Relaxed structures from a DFT study of In on P's site at the P core of the perfect 60° dislocation in InP (F-43m)

They can include metastable forms and reference structures, such as a clean host or a free molecule. Learned potentials proposed many of the starting structures, and made any amorphous part.

The defect in the dipole's cell (In289P287, charge -2, net moment 0.8 μB), relaxed in r2SCAN:
576
Lattice="19.6787 -20.5315 -0.9592 23.5939 20.5315 0.4259 0 0 16.707" pbc="T T T"
P 25.76 -0.468 -0.335
P 23.926 -3.845 -0.056
In 19.052 -2.97 -0.058
In 26.339 -2.99 -0.052
P 16.711 -3.873 0.04
P 21.709 -7.255 0.122
P 29.086 -7.182 0.143
In 24.115 -6.406 0.094
P 31.572 -3.561 0.093
P 21.516 -17.535 0.204
In 23.975 -16.659 0.2
P 24.14 -14.091 0.22
In 26.587 -13.255 0.233
P 26.642 -10.669 0.195
In 21.778 -9.816 0.196
In 29.076 -9.792 0.226
In 16.903 -6.414 0.199
In 31.514 -6.21 0.199
In 16.81 -16.688 0.263
P 16.956 -14.135 0.329
In 19.347 -13.241 0.255
P 19.379 -10.685 0.253
In 12.056 -2.962 0.309
In 14.631 -9.873 0.387
P 14.562 -7.351 0.389
In 34.194 -2.884 0.413
P 12.247 -10.724 0.528
In 9.817 -6.607 0.626
P 42.129 -0.466 0.578
In 37.471 0.436 0.606
P 7.402 -7.343 0.748
P 35.009 -0.411 0.684
P 9.823 -4.126 0.769
P 38.006 2.956 0.766
In 5.343 -2.932 0.923
In 33.446 4.057 0.941
In 35.858 7.293 0.884
P 33.441 6.564 1
In 1.3 0.467 1.103
P 31.087 3.185 1.085
In 31.013 10.675 1.098
P 6.013 -0.437 1.156
In 8.54 0.421 1.184
P 9.242 2.913 1.19
In 28.66 7.35 1.181
P 28.614 9.872 1.206
In 11.834 3.691 1.33
P 11.78 6.312 1.285
P 26.311 6.423 1.307
In 14.207 7.244 1.338
P 21.492 9.822 1.345
P 14.213 9.852 1.269
In 16.65 10.692 1.333
In 23.887 10.699 1.308
P 16.725 13.272 1.332
P 23.947 13.254 1.343
In 26.338 14.155 1.294
In 26.454 3.878 1.362
P 19.133 6.406 1.393
In 21.534 7.262 1.378
In 19.17 14.103 1.368
P 19.4 16.662 1.434
P 26.531 16.704 1.391
In 21.852 17.547 1.435
P 16.893 2.981 1.473
P 24.114 2.961 1.478
In 19.297 3.842 1.492
P 14.951 -0.514 1.562
P 22.17 -0.459 1.742
P 29.31 -0.421 1.717
In 17.299 0.428 1.667
In 24.534 0.428 1.723
P 20.278 -3.848 2.047
In 22.661 -2.988 2.008
In 31.426 0.839 1.987
P 27.669 -3.799 2.071
In 15.467 -3.018 2.096
In 30.118 -2.896 2.121
P 25.371 -7.244 2.194
In 20.485 -6.399 2.204
In 27.794 -6.374 2.214
P 17.939 -17.576 2.341
In 20.355 -16.661 2.298
P 20.526 -14.102 2.338
In 22.943 -13.232 2.309
P 22.991 -10.667 2.286
P 30.277 -10.703 2.332
In 18.189 -9.82 2.344
In 25.414 -9.818 2.277
P 18.107 -7.273 2.287
P 32.727 -7.15 2.313
In 15.808 -13.249 2.427
P 13.171 -3.958 2.401
P 15.815 -10.713 2.463
In 13.354 -6.47 2.465
In 35.199 -6.376 2.458
P 35.392 -3.802 2.508
In 11.05 -9.908 2.628
In 37.903 -2.995 2.567
P 11.01 -7.401 2.694
P 38.564 -0.487 2.689
In 41.01 0.426 2.673
In 34.041 0.673 2.811
In 6.287 -6.443 2.856
In 8.785 -3.202 2.878
In 36.946 3.913 2.867
P 6.375 -3.908 2.983
P 34.554 3.157 3.008
P 37.013 6.441 2.958
In 32.259 7.372 3.104
P 9.555 -0.751 3.242
P 2.426 -0.426 3.188
In 4.889 0.467 3.233
P 5.484 2.993 3.245
In 29.921 4.048 3.185
P 32.22 9.884 3.171
In 8.002 3.799 3.277
P 8.11 6.385 3.288
P 29.868 6.559 3.256
In 27.447 10.729 3.307
In 13.007 10.764 3.344
P 13.16 2.864 3.435
P 15.462 6.384 3.44
In 10.568 7.215 3.361
In 25.121 7.285 3.4
P 17.865 9.82 3.425
P 25.071 9.835 3.389
In 20.284 10.673 3.434
P 27.481 13.266 3.366
In 22.775 14.116 3.44
In 13.609 0.293 3.545
P 27.647 3.015 3.456
In 15.578 3.801 3.526
P 22.744 6.4 3.469
In 17.885 7.246 3.47
P 20.361 13.237 3.452
P 23.003 16.671 3.515
In 25.419 17.59 3.491
P 20.533 2.972 3.599
In 22.911 3.845 3.557
P 25.759 -0.466 3.844
P 18.557 -0.45 3.794
In 20.93 0.428 3.798
In 28.08 0.501 3.77
P 23.926 -3.844 4.12
In 19.04 -2.974 4.11
In 26.339 -2.988 4.125
P 16.695 -3.877 4.205
P 21.71 -7.254 4.297
P 29.086 -7.182 4.321
In 24.116 -6.404 4.269
P 31.571 -3.562 4.27
P 21.518 -17.533 4.38
In 16.807 -16.688 4.436
In 23.978 -16.658 4.374
P 24.14 -14.09 4.398
In 26.588 -13.261 4.414
In 19.345 -13.238 4.429
P 19.38 -10.683 4.427
P 26.643 -10.673 4.373
In 21.778 -9.813 4.371
In 29.076 -9.792 4.408
In 16.9 -6.417 4.373
In 31.514 -6.212 4.377
P 11.443 -0.658 4.403
P 16.956 -14.136 4.502
P 14.545 -7.324 4.544
In 14.624 -9.852 4.553
In 12.08 -3.12 4.551
In 34.193 -2.888 4.588
P 12.244 -10.713 4.701
In 9.827 -6.613 4.804
P 42.135 -0.468 4.755
In 37.463 0.435 4.778
P 7.411 -7.33 4.93
P 35.003 -0.413 4.859
P 38.003 2.955 4.941
P 9.806 -4.124 4.959
In 5.36 -2.935 5.091
In 33.448 4.062 5.118
In 35.859 7.302 5.06
P 33.443 6.57 5.176
P 6.055 -0.452 5.3
In 8.599 0.377 5.313
In 1.309 0.468 5.281
P 31.089 3.191 5.263
In 31.02 10.686 5.276
P 9.227 2.893 5.371
In 28.663 7.356 5.357
P 14.209 9.831 5.444
P 28.621 9.88 5.383
In 11.805 3.62 5.494
In 26.455 3.881 5.541
P 11.778 6.263 5.454
P 26.315 6.427 5.485
In 14.193 7.218 5.513
P 21.488 9.816 5.521
In 16.644 10.679 5.508
In 23.885 10.696 5.483
P 16.722 13.261 5.507
P 23.951 13.252 5.518
In 19.166 14.098 5.544
In 26.344 14.154 5.467
P 16.87 2.962 5.646
P 19.122 6.394 5.569
In 21.525 7.255 5.552
P 19.4 16.658 5.61
P 26.546 16.702 5.562
In 21.852 17.546 5.611
P 14.937 -0.542 5.73
P 24.115 2.962 5.657
In 19.276 3.83 5.665
In 17.282 0.415 5.841
P 22.163 -0.46 5.92
P 29.315 -0.418 5.891
In 24.529 0.428 5.9
P 20.272 -3.848 6.218
P 27.67 -3.797 6.246
In 22.656 -2.989 6.182
In 31.429 0.845 6.165
In 15.5 -3.014 6.287
In 30.118 -2.894 6.299
P 25.371 -7.242 6.369
In 20.485 -6.399 6.378
In 27.794 -6.371 6.391
P 17.936 -17.579 6.512
In 20.351 -16.655 6.467
P 20.523 -14.097 6.511
In 22.939 -13.226 6.481
P 22.99 -10.662 6.46
P 30.276 -10.724 6.507
In 18.19 -9.823 6.52
In 25.413 -9.815 6.45
P 18.106 -7.275 6.461
P 32.724 -7.16 6.488
In 15.809 -13.249 6.598
P 15.813 -10.712 6.623
In 35.194 -6.383 6.632
P 13.218 -3.978 6.643
In 13.364 -6.498 6.651
P 35.385 -3.808 6.684
In 37.893 -2.998 6.738
In 11.051 -9.909 6.808
In 40.989 0.428 6.834
P 11.012 -7.401 6.878
P 38.549 -0.489 6.86
In 6.287 -6.441 7.039
In 34.044 0.674 6.988
In 36.948 3.914 7.042
In 8.778 -3.175 7.082
P 37.014 6.442 7.132
P 6.375 -3.906 7.164
P 34.556 3.158 7.182
In 32.261 7.373 7.281
P 32.221 9.886 7.348
P 2.455 -0.427 7.356
In 4.938 0.454 7.389
P 5.481 2.989 7.42
In 29.922 4.051 7.362
P 29.869 6.561 7.433
P 9.533 -0.734 7.465
In 7.996 3.777 7.46
P 8.11 6.368 7.465
In 10.573 7.186 7.531
In 27.446 10.729 7.483
In 13.004 10.75 7.518
P 27.482 13.266 7.543
P 13.149 2.844 7.61
P 27.65 3.015 7.632
P 15.456 6.371 7.618
P 22.738 6.397 7.643
In 17.878 7.237 7.649
In 25.116 7.284 7.575
P 17.862 9.812 7.601
P 25.069 9.834 7.565
In 20.281 10.669 7.61
P 20.362 13.234 7.627
In 22.777 14.115 7.614
In 13.579 0.271 7.706
In 15.565 3.786 7.705
In 22.902 3.842 7.732
P 23.011 16.67 7.688
In 25.43 17.592 7.661
P 20.522 2.969 7.772
In 28.087 0.501 7.944
P 18.539 -0.456 7.972
P 25.765 -0.467 8.016
In 20.915 0.426 7.973
P 23.926 -3.846 8.293
In 19.05 -2.976 8.29
In 26.339 -2.989 8.3
In 24.117 -6.405 8.445
P 16.707 -3.881 8.394
P 31.571 -3.563 8.446
P 21.509 -17.532 8.548
In 23.966 -16.646 8.539
P 26.641 -10.669 8.545
In 21.779 -9.815 8.548
P 21.711 -7.255 8.472
P 29.085 -7.185 8.495
In 16.81 -16.692 8.61
P 24.134 -14.082 8.568
In 26.584 -13.255 8.58
In 19.348 -13.242 8.608
P 19.381 -10.685 8.603
In 29.076 -9.795 8.577
In 16.909 -6.422 8.552
In 31.513 -6.213 8.551
P 11.426 -0.664 8.608
P 16.958 -14.141 8.672
In 14.631 -9.879 8.724
P 14.563 -7.354 8.713
In 12.062 -3.12 8.758
In 34.191 -2.885 8.766
P 12.245 -10.72 8.878
P 42.106 -0.468 8.913
In 9.825 -6.618 8.99
P 35.006 -0.411 9.037
In 37.467 0.436 8.959
P 7.41 -7.335 9.11
P 38.005 2.955 9.116
P 9.793 -4.128 9.153
In 35.858 7.295 9.236
In 5.354 -2.932 9.274
In 33.448 4.058 9.294
In 1.266 0.474 9.412
P 31.09 3.185 9.438
P 33.442 6.565 9.352
P 6.052 -0.452 9.492
In 28.662 7.356 9.534
In 31.019 10.681 9.453
In 8.619 0.364 9.561
P 9.222 2.886 9.564
P 11.778 6.247 9.634
P 14.206 9.825 9.621
P 28.62 9.879 9.56
In 26.342 14.152 9.643
In 11.801 3.598 9.676
In 26.456 3.881 9.714
P 19.117 6.388 9.746
P 26.314 6.427 9.658
In 14.19 7.211 9.69
In 21.52 7.252 9.728
P 21.486 9.813 9.697
In 16.641 10.675 9.683
In 23.882 10.694 9.659
P 16.719 13.257 9.682
P 23.948 13.25 9.694
In 19.162 14.094 9.716
P 26.542 16.7 9.737
P 16.861 2.952 9.827
P 24.116 2.962 9.829
In 19.269 3.822 9.843
P 19.391 16.655 9.78
In 21.841 17.543 9.774
P 14.897 -0.549 9.938
In 17.255 0.4 10.021
P 22.176 -0.461 10.082
P 29.313 -0.42 10.07
In 24.538 0.429 10.069
In 31.43 0.837 10.339
P 20.281 -3.851 10.395
P 27.669 -3.799 10.422
In 22.663 -2.99 10.358
P 25.37 -7.243 10.546
In 15.51 -3.012 10.475
In 30.118 -2.896 10.474
In 20.354 -16.664 10.647
P 22.989 -10.666 10.64
In 25.412 -9.817 10.627
P 18.113 -7.278 10.638
In 20.49 -6.401 10.555
In 27.793 -6.374 10.566
P 17.937 -17.577 10.693
P 20.524 -14.104 10.691
In 22.941 -13.232 10.663
P 30.277 -10.715 10.679
In 18.192 -9.826 10.696
P 32.726 -7.154 10.663
In 15.813 -13.265 10.771
P 15.822 -10.732 10.793
In 13.375 -6.554 10.817
In 35.197 -6.379 10.807
P 13.246 -4.039 10.788
P 35.391 -3.804 10.859
In 37.901 -2.996 10.917
In 11.049 -9.924 10.986
P 38.564 -0.488 11.039
In 41.009 0.426 11.022
P 11.009 -7.417 11.059
In 6.283 -6.449 11.218
In 34.045 0.672 11.167
In 36.947 3.91 11.219
P 6.368 -3.914 11.342
In 8.774 -3.194 11.289
P 37.014 6.437 11.308
P 34.555 3.156 11.36
P 2.357 -0.424 11.5
In 4.787 0.491 11.476
In 29.921 4.044 11.536
In 32.258 7.365 11.457
P 32.218 9.876 11.524
P 5.463 2.998 11.582
In 7.986 3.808 11.632
P 8.103 6.391 11.635
P 29.866 6.554 11.608
P 9.52 -0.757 11.75
In 10.57 7.198 11.7
P 25.069 9.833 11.74
In 27.445 10.727 11.66
In 13.005 10.758 11.691
P 27.477 13.264 11.72
P 13.142 2.83 11.808
P 27.647 3.013 11.807
P 15.454 6.367 11.796
P 22.743 6.4 11.817
In 17.876 7.236 11.826
In 25.12 7.285 11.75
P 17.859 9.811 11.777
In 20.278 10.667 11.786
P 20.353 13.231 11.802
In 22.766 14.112 11.787
In 25.396 17.585 11.821
P 20.533 2.972 11.944
In 15.568 3.781 11.893
In 22.91 3.846 11.905
P 22.984 16.667 11.857
In 13.647 0.282 11.993
P 18.58 -0.453 12.121
In 20.946 0.43 12.137
In 28.081 0.499 12.122
P 25.759 -0.468 12.194
P 23.926 -3.846 12.472
In 19.058 -2.974 12.466
In 26.339 -2.989 12.477
In 24.115 -6.406 12.623
P 16.718 -3.878 12.575
P 31.572 -3.561 12.622
P 21.513 -17.535 12.732
In 23.972 -16.662 12.722
P 26.642 -10.668 12.724
In 21.777 -9.816 12.727
P 21.709 -7.256 12.652
P 29.086 -7.182 12.672
In 16.909 -6.421 12.726
In 31.515 -6.211 12.728
In 16.81 -16.69 12.792
P 24.139 -14.093 12.75
In 26.585 -13.255 12.764
In 19.346 -13.243 12.785
P 19.378 -10.686 12.783
In 29.076 -9.793 12.753
P 11.485 -0.83 12.78
P 16.955 -14.137 12.857
In 14.64 -9.907 12.894
P 14.58 -7.39 12.877
In 12.1 -3.314 12.927
In 34.196 -2.888 12.941
P 12.247 -10.728 13.055
P 42.129 -0.467 13.107
In 37.472 0.433 13.135
In 9.816 -6.653 13.178
P 35.01 -0.414 13.213
P 7.397 -7.354 13.288
P 9.775 -4.167 13.349
P 38.005 2.954 13.295
In 5.306 -2.945 13.428
In 35.857 7.289 13.413
In 33.445 4.055 13.471
P 33.44 6.562 13.529
P 5.82 -0.425 13.576
In 8.258 0.43 13.613
In 1.302 0.468 13.63
P 31.087 3.184 13.615
In 31.011 10.665 13.63
P 9.188 2.875 13.718
In 28.659 7.347 13.709
P 28.612 9.869 13.736
P 11.774 6.27 13.805
P 26.31 6.422 13.836
P 14.208 9.84 13.794
In 23.883 10.695 13.834
In 26.327 14.149 13.816
In 11.799 3.627 13.862
In 26.454 3.877 13.891
P 19.131 6.404 13.921
In 14.194 7.229 13.863
In 21.532 7.26 13.903
P 21.488 9.819 13.873
In 16.645 10.686 13.858
P 23.938 13.25 13.868
P 16.722 13.266 13.858
In 19.166 14.101 13.894
P 26.501 16.697 13.903
P 16.89 2.971 14.004
P 24.113 2.96 14.006
In 19.29 3.84 14.013
P 19.398 16.66 13.961
In 21.85 17.547 13.961
P 15.006 -0.502 14.145
P 29.312 -0.42 14.245
In 17.345 0.418 14.178
P 22.168 -0.46 14.268
In 24.533 0.426 14.25
In 22.661 -2.989 14.537
In 31.429 0.838 14.518
P 20.278 -3.847 14.577
P 27.668 -3.799 14.6
In 15.493 -3.006 14.64
P 25.37 -7.243 14.724
In 20.485 -6.399 14.734
In 27.793 -6.373 14.743
In 30.118 -2.896 14.652
In 20.355 -16.662 14.828
In 22.942 -13.234 14.839
P 22.99 -10.667 14.817
In 25.412 -9.816 14.806
P 18.107 -7.275 14.819
P 32.727 -7.152 14.841
P 17.938 -17.577 14.872
P 20.524 -14.103 14.868
P 30.278 -10.709 14.857
In 18.188 -9.823 14.875
In 15.81 -13.253 14.958
P 15.813 -10.717 14.99
In 13.401 -6.58 14.983
In 35.199 -6.377 14.986
P 13.275 -4.091 15.003
P 35.391 -3.803 15.039
In 37.901 -2.995 15.096
In 11.048 -9.927 15.163
P 11.024 -7.426 15.238
P 38.563 -0.488 15.219
In 41.007 0.426 15.201
In 34.046 0.672 15.341
In 6.247 -6.482 15.39
In 36.947 3.911 15.397
P 6.277 -3.955 15.504
In 8.668 -3.238 15.458
In 11.419 -0.631 15.517
P 34.555 3.156 15.537
P 37.014 6.438 15.487
In 32.256 7.362 15.635
P 8.966 -0.723 15.703
P 2.425 -0.427 15.719
In 29.919 4.044 15.715
P 32.216 9.873 15.702
In 4.891 0.471 15.762
P 5.478 2.995 15.774
In 7.994 3.795 15.801
P 8.108 6.384 15.817
P 29.864 6.554 15.786
In 27.433 10.711 15.837
In 10.568 7.207 15.875
In 25.115 7.278 15.929
P 25.057 9.825 15.918
In 13.007 10.761 15.869
P 27.445 13.243 15.894
P 27.646 3.011 15.986
P 13.242 3.053 15.988
P 22.739 6.397 15.996
P 15.502 6.467 15.969
In 17.922 7.293 16.001
P 17.882 9.856 15.955
In 20.3 10.692 15.964
P 20.367 13.252 15.981
In 22.78 14.123 15.969
P 23.002 16.676 16.043
In 25.418 17.591 16.018
P 20.531 2.973 16.123
In 22.908 3.843 16.084
In 15.659 3.905 16.065
In 13.756 0.518 16.154
P 18.568 -0.448 16.327
In 20.937 0.431 16.328
In 28.082 0.498 16.298
